Relaxed surfaces of CaMgS2 (R-3m)

Miller indices refer to the conventional cell with roughly a = 3.9 Å, c = 18.9 Å. A slab's termination, or an adsorbate's site, needn't be the most stable one. Unless it was free, the lattice is the bulk crystal's, which may come from another functional.

A (10-14) slab (6 Ca, 6 Mg and 12 S atoms), relaxed in r2SCAN:
24
Lattice="3.8553 0 0 0 7.7103 0 0 0 28.8016" pbc="T T F"
S 0 3.986 7.472
Ca 1.928 1.911 7.566
S 0 7.579 7.599
Mg 1.928 5.789 7.784
Mg 0 0.004 10.257
S 1.928 1.81 10.348
Ca 0 3.837 10.289
S 1.928 5.884 10.289
S 0 0.108 12.951
Mg 1.928 1.92 13.036
S 0 3.738 13.104
Ca 1.928 5.776 13.059
Ca 0 0.007 15.743
S 1.928 2.044 15.697
Mg 0 3.863 15.765
S 1.928 5.675 15.851
Ca 1.928 1.945 18.512
S 0 3.973 18.454
Mg 1.928 5.779 18.545
S 0 7.609 18.513
Mg 0 7.704 21.018
Ca 0 3.872 21.235
S 1.928 5.914 21.203
S 1.928 1.796 21.329
